Relaxed structures from a DFT study of HBr adsorbed on β-Si3N4(0001) with 6.0 OH and 6.0 NH per nm²

They can include metastable forms and reference structures, such as a clean host or a free molecule. Learned potentials proposed many of the starting structures, and made any amorphous part.

A slab (BrH37N60O9Si45), relaxed in r2SCAN+rVV10 with the first 60 atoms held:
152
Lattice="13.1581 0 0 -6.5791 11.3953 0 0 0 25" pbc="T T F"
H 10.907 0.976 5
H 6.859 1.361 5
H 1.971 1.461 5
H 4.328 4.775 5
H 0.28 5.159 5
H 8.55 5.26 5
H -2.251 8.573 5
H 6.859 8.957 5
H 1.971 9.058 5
H 4.546 1.866 5.36
H -0.657 2.727 5.36
H 9.268 3.005 5.359
H -2.033 5.664 5.36
H 5.922 6.525 5.36
H 2.689 6.803 5.359
H 4.546 9.463 5.36
H -0.657 10.323 5.36
H -3.89 10.602 5.359
N 8.772 0 6.197
Si 10.487 0.212 6.197
Si 7.731 1.379 6.197
Si 1.52 2.207 6.197
N -0.203 2.392 6.197
N 4.609 2.426 6.197
N 8.752 2.779 6.197
N 2.193 3.798 6.197
Si 3.908 4.011 6.197
Si 1.152 5.177 6.197
Si 8.099 6.006 6.197
N -1.97 6.225 6.197
N 6.376 6.191 6.197
N 2.173 6.577 6.197
N -4.386 7.597 6.197
Si -2.672 7.809 6.197
Si 7.731 8.975 6.197
Si 1.52 9.804 6.197
N -0.203 9.989 6.197
N 4.609 10.023 6.197
N -4.406 10.375 6.197
N 4.386 0 7.649
N 10.985 1.02 7.649
N 1.97 1.372 7.649
N 6.782 1.406 7.649
Si 5.059 1.591 7.649
Si -1.152 2.42 7.649
Si 9.251 3.586 7.649
N -2.193 3.799 7.649
N 4.406 4.818 7.649
N 0.203 5.205 7.649
N 8.549 5.171 7.649
Si -1.52 5.389 7.649
Si 5.427 6.218 7.649
Si 2.672 7.384 7.649
N 4.386 7.597 7.649
N -2.173 8.617 7.649
N 1.97 8.969 7.649
N 6.782 9.003 7.649
Si 5.059 9.188 7.649
Si -1.152 10.017 7.649
Si -3.908 11.183 7.649
N 8.772 0.001 9.122
Si 10.492 0.201 9.099
Si 7.739 1.392 9.101
Si 1.504 2.209 9.098
N -0.222 2.401 9.101
N 4.615 2.407 9.102
N 8.769 2.789 9.1
N 2.192 3.799 9.119
Si 3.914 3.994 9.098
Si 1.159 5.188 9.099
Si 8.085 6.007 9.096
N -1.964 6.209 9.104
N 6.359 6.193 9.099
N 2.189 6.586 9.099
N 8.77 7.596 9.11
Si -2.67 7.797 9.099
Si 7.741 8.987 9.096
Si 1.504 9.807 9.094
N -0.221 9.989 9.101
N 4.613 10.007 9.099
N -4.395 10.389 9.1
N 10.995 1 10.55
N 1.943 1.378 10.549
N 4.414 4.793 10.548
N 8.522 5.17 10.545
N -2.181 8.598 10.55
N 1.962 8.973 10.539
N 6.797 9.025 10.543
N 6.8 1.426 10.552
Si 5.08 1.581 10.567
Si -1.164 2.412 10.566
Si 9.245 3.602 10.566
N 0.223 5.237 10.555
Si -1.499 5.399 10.575
Si 5.419 6.199 10.563
Si 2.677 7.401 10.554
Si 5.081 9.186 10.56
Si -1.167 9.995 10.568
Si -3.915 11.201 10.565
N -2.191 3.808 10.672
N 4.393 7.596 10.661
N -2.195 11.392 10.664
N -0.149 9.993 11.941
Si 10.475 0.227 12.018
Si 7.724 1.352 12.025
Si 1.54 2.222 12.015
N -0.164 2.424 11.97
N 4.571 2.443 11.97
N 8.756 2.726 11.966
Si 3.895 4.016 12.014
Si 1.156 5.163 12.02
Si 8.116 6.013 12.008
N 6.41 6.206 11.972
N -1.995 6.265 11.989
N 2.193 6.543 11.98
Si -2.695 7.833 12.023
Si 7.728 8.953 12.009
Si 1.537 9.823 11.989
N 4.573 10.046 11.965
N -4.413 10.335 11.97
N 2.196 3.805 12.137
N 8.762 7.593 12.105
N 2.2 11.392 12.156
H 4.122 1.823 12.644
H 9.518 2.647 12.639
H -0.471 3.132 12.637
H 2.99 6.394 12.602
H 6.11 6.922 12.633
H 4.136 9.424 12.642
H -3.653 10.254 12.645
H -2.458 5.643 12.652
H -0.553 10.484 12.733
H 1.951 7.967 13.058
H 1.865 0.452 13.264
O 10.933 1.088 13.325
O 6.767 1.324 13.341
O 2.064 1.4 13.322
H 11.85 1.399 13.258
H 6.045 1.967 13.294
H 8.45 4.249 13.268
O 4.342 4.895 13.316
O 0.189 5.118 13.331
H 5.261 5.2 13.25
O 8.652 5.196 13.316
H -0.521 5.777 13.298
O -2.356 8.745 13.324
O 2.052 8.925 13.282
O 6.754 8.899 13.318
H 6.048 9.562 13.279
H -1.537 8.675 13.839
H 1.062 8.951 14.623
Br 0.003 8.781 15.629

A slab (BrH37N60O9Si45), relaxed in r2SCAN+rVV10 with the first 60 atoms held:
152
Lattice="13.1581 0 0 -6.5791 11.3953 0 0 0 25" pbc="T T F"
H 10.907 0.976 5
H 6.859 1.361 5
H 1.971 1.461 5
H 4.328 4.775 5
H 0.28 5.159 5
H 8.55 5.26 5
H -2.251 8.573 5
H 6.859 8.957 5
H 1.971 9.058 5
H 4.546 1.866 5.36
H -0.657 2.727 5.36
H 9.268 3.005 5.359
H -2.033 5.664 5.36
H 5.922 6.525 5.36
H 2.689 6.803 5.359
H 4.546 9.463 5.36
H -0.657 10.323 5.36
H -3.89 10.602 5.359
N 8.772 0 6.197
Si 10.487 0.212 6.197
Si 7.731 1.379 6.197
Si 1.52 2.207 6.197
N -0.203 2.392 6.197
N 4.609 2.426 6.197
N 8.752 2.779 6.197
N 2.193 3.798 6.197
Si 3.908 4.011 6.197
Si 1.152 5.177 6.197
Si 8.099 6.006 6.197
N -1.97 6.225 6.197
N 6.376 6.191 6.197
N 2.173 6.577 6.197
N -4.386 7.597 6.197
Si -2.672 7.809 6.197
Si 7.731 8.975 6.197
Si 1.52 9.804 6.197
N -0.203 9.989 6.197
N 4.609 10.023 6.197
N -4.406 10.375 6.197
N 4.386 0 7.649
N 10.985 1.02 7.649
N 1.97 1.372 7.649
N 6.782 1.406 7.649
Si 5.059 1.591 7.649
Si -1.152 2.42 7.649
Si 9.251 3.586 7.649
N -2.193 3.799 7.649
N 4.406 4.818 7.649
N 0.203 5.205 7.649
N 8.549 5.171 7.649
Si -1.52 5.389 7.649
Si 5.427 6.218 7.649
Si 2.672 7.384 7.649
N 4.386 7.597 7.649
N -2.173 8.617 7.649
N 1.97 8.969 7.649
N 6.782 9.003 7.649
Si 5.059 9.188 7.649
Si -1.152 10.017 7.649
Si -3.908 11.183 7.649
N 8.774 0 9.122
Si 10.493 0.198 9.098
Si 7.74 1.39 9.098
Si 1.503 2.209 9.099
N -0.223 2.399 9.102
N 4.614 2.408 9.101
N 8.764 2.792 9.1
N 2.192 3.798 9.118
Si 3.913 3.995 9.098
Si 1.16 5.188 9.098
Si 8.086 6.01 9.099
N -1.966 6.208 9.1
N 6.359 6.193 9.101
N 2.185 6.589 9.1
N -4.386 7.599 9.114
Si -2.666 7.796 9.097
Si 7.741 8.988 9.097
Si 1.505 9.806 9.099
N -0.22 9.995 9.099
N 4.612 10.004 9.098
N -4.394 10.39 9.1
N 6.799 1.415 10.547
N 4.414 4.79 10.549
N 0.218 5.223 10.549
N -2.162 8.594 10.546
N 6.797 9.025 10.545
N 10.999 0.993 10.552
N 1.937 1.375 10.551
Si 5.08 1.586 10.565
Si -1.169 2.411 10.564
Si 9.237 3.608 10.566
N 8.528 5.183 10.551
Si -1.503 5.389 10.566
Si 5.416 6.197 10.566
Si 2.665 7.401 10.564
N 1.945 8.972 10.55
Si 5.077 9.177 10.558
Si -1.164 10.003 10.563
Si -3.915 11.202 10.565
N 4.385 0 10.664
N 10.961 3.801 10.665
N 4.387 7.59 10.662
Si 10.468 0.21 12.006
Si 7.728 1.358 12.018
Si 1.532 2.215 12.019
N -0.177 2.418 11.98
N 4.566 2.445 11.968
N 8.732 2.736 11.952
Si 3.886 4.017 12.015
Si 1.149 5.158 12.016
Si 8.119 6.018 12.019
N 6.413 6.205 11.976
N -2.008 6.251 11.97
N 2.175 6.531 11.97
Si -2.691 7.824 12.012
Si 7.728 8.959 12.011
Si 1.537 9.811 12.02
N -0.165 10.014 11.969
N 4.559 10.03 11.959
N -4.407 10.336 11.971
N 2.188 3.796 12.139
N -4.388 7.604 12.12
N 8.775 -0.001 12.156
H 4.117 1.823 12.639
H -0.466 3.155 12.626
H -2.46 5.634 12.645
H 2.943 6.441 12.636
H 6.108 6.918 12.639
H 4.103 9.409 12.627
H -3.639 10.241 12.635
H -0.472 10.722 12.636
H 9.409 2.789 12.708
H 11.895 1.408 13.164
H 1.863 0.44 13.259
O 11.003 1.035 13.321
O 6.747 1.293 13.32
O 2.053 1.389 13.324
H 6.041 1.955 13.289
O 4.335 4.888 13.32
O 0.173 5.108 13.322
H 5.253 5.196 13.254
H -0.547 5.756 13.275
H 1.865 8.037 13.264
O -2.247 8.696 13.318
O 6.75 8.911 13.316
H -1.326 8.994 13.267
O 2.063 8.984 13.324
H 6.028 9.556 13.26
O 8.683 5.277 13.354
H 8.419 4.375 13.565
H 10.178 1.826 14.68
Br 9.511 2.768 15.558

A slab (BrH37N60O9Si45), relaxed in r2SCAN+rVV10 with the first 60 atoms held:
152
Lattice="13.1581 0 0 -6.5791 11.3953 0 0 0 25" pbc="T T F"
H 10.907 0.976 5
H 6.859 1.361 5
H 1.971 1.461 5
H 4.328 4.775 5
H 0.28 5.159 5
H 8.55 5.26 5
H -2.251 8.573 5
H 6.859 8.957 5
H 1.971 9.058 5
H 4.546 1.866 5.36
H -0.657 2.727 5.36
H 9.268 3.005 5.359
H -2.033 5.664 5.36
H 5.922 6.525 5.36
H 2.689 6.803 5.359
H 4.546 9.463 5.36
H -0.657 10.323 5.36
H -3.89 10.602 5.359
N 8.772 0 6.197
Si 10.487 0.212 6.197
Si 7.731 1.379 6.197
Si 1.52 2.207 6.197
N -0.203 2.392 6.197
N 4.609 2.426 6.197
N 8.752 2.779 6.197
N 2.193 3.798 6.197
Si 3.908 4.011 6.197
Si 1.152 5.177 6.197
Si 8.099 6.006 6.197
N -1.97 6.225 6.197
N 6.376 6.191 6.197
N 2.173 6.577 6.197
N -4.386 7.597 6.197
Si -2.672 7.809 6.197
Si 7.731 8.975 6.197
Si 1.52 9.804 6.197
N -0.203 9.989 6.197
N 4.609 10.023 6.197
N -4.406 10.375 6.197
N 4.386 0 7.649
N 10.985 1.02 7.649
N 1.97 1.372 7.649
N 6.782 1.406 7.649
Si 5.059 1.591 7.649
Si -1.152 2.42 7.649
Si 9.251 3.586 7.649
N -2.193 3.799 7.649
N 4.406 4.818 7.649
N 0.203 5.205 7.649
N 8.549 5.171 7.649
Si -1.52 5.389 7.649
Si 5.427 6.218 7.649
Si 2.672 7.384 7.649
N 4.386 7.597 7.649
N -2.173 8.617 7.649
N 1.97 8.969 7.649
N 6.782 9.003 7.649
Si 5.059 9.188 7.649
Si -1.152 10.017 7.649
Si -3.908 11.183 7.649
N 8.77 -0.001 9.11
Si 10.489 0.2 9.099
Si 7.741 1.39 9.095
Si 1.504 2.211 9.094
N -0.221 2.392 9.101
N 4.612 2.41 9.099
N 8.764 2.792 9.099
N 2.192 3.799 9.122
Si 3.913 3.999 9.099
Si 1.16 5.19 9.101
Si 8.083 6.008 9.098
N -1.964 6.205 9.102
N 6.357 6.199 9.101
N 2.19 6.588 9.1
N -4.387 7.597 9.119
Si -2.665 7.793 9.097
Si 7.739 8.986 9.099
Si 1.505 9.806 9.096
N -0.22 9.992 9.099
N 4.615 10.008 9.104
N -4.391 10.385 9.099
N 10.978 1.001 10.55
N 1.961 1.377 10.539
N 6.797 1.428 10.543
N 4.416 4.798 10.55
N 8.523 5.176 10.549
N -2.165 8.592 10.548
N 1.943 8.969 10.545
Si 5.081 1.589 10.56
Si -1.166 2.399 10.568
Si 9.243 3.604 10.565
N 0.221 5.225 10.552
Si -1.499 5.38 10.567
Si 5.415 6.211 10.566
Si 2.666 7.401 10.566
N 6.802 9.035 10.555
Si 5.08 9.197 10.575
Si -1.161 9.998 10.563
Si -3.903 11.199 10.554
N 4.393 -0.001 10.662
N 10.963 3.795 10.664
N 4.388 7.606 10.672
N -0.149 2.396 11.941
Si 10.463 0.236 12.023
Si 7.728 1.357 12.008
Si 1.537 2.226 11.989
N 4.574 2.449 11.965
N 8.745 2.738 11.97
Si 3.897 4.025 12.018
Si 1.146 5.151 12.025
Si 8.119 6.02 12.014
N -2.008 6.242 11.97
N 6.415 6.223 11.97
N 2.177 6.525 11.967
Si -2.684 7.815 12.014
Si 7.735 8.961 12.02
Si 1.537 9.812 12.008
N -0.169 10.004 11.972
N 4.584 10.064 11.989
N -4.387 10.341 11.98
N -4.383 7.603 12.136
N 2.183 11.391 12.105
N 2.2 3.795 12.156
H 4.136 1.827 12.642
H 9.506 2.657 12.644
H -2.457 5.622 12.644
H 2.94 6.446 12.639
H 6.108 6.93 12.637
H -3.59 10.194 12.603
H -0.469 10.721 12.633
H -0.551 2.892 12.732
H 4.121 9.441 12.651
H 1.948 0.372 13.064
O 10.8 1.147 13.326
O 2.054 1.331 13.283
O 6.754 1.302 13.318
H 6.049 1.965 13.279
H 8.445 4.251 13.264
O 4.354 4.887 13.325
O 0.189 5.122 13.341
H 5.271 5.197 13.258
O 8.643 5.198 13.322
H -0.533 5.765 13.294
H 1.872 8.047 13.267
O -2.237 8.693 13.316
O 6.768 8.917 13.331
H -1.318 8.998 13.251
O 2.073 8.995 13.315
H 6.056 9.574 13.294
H 11.625 1.089 13.833
H 1.064 1.384 14.631
Br 0.001 1.246 15.635
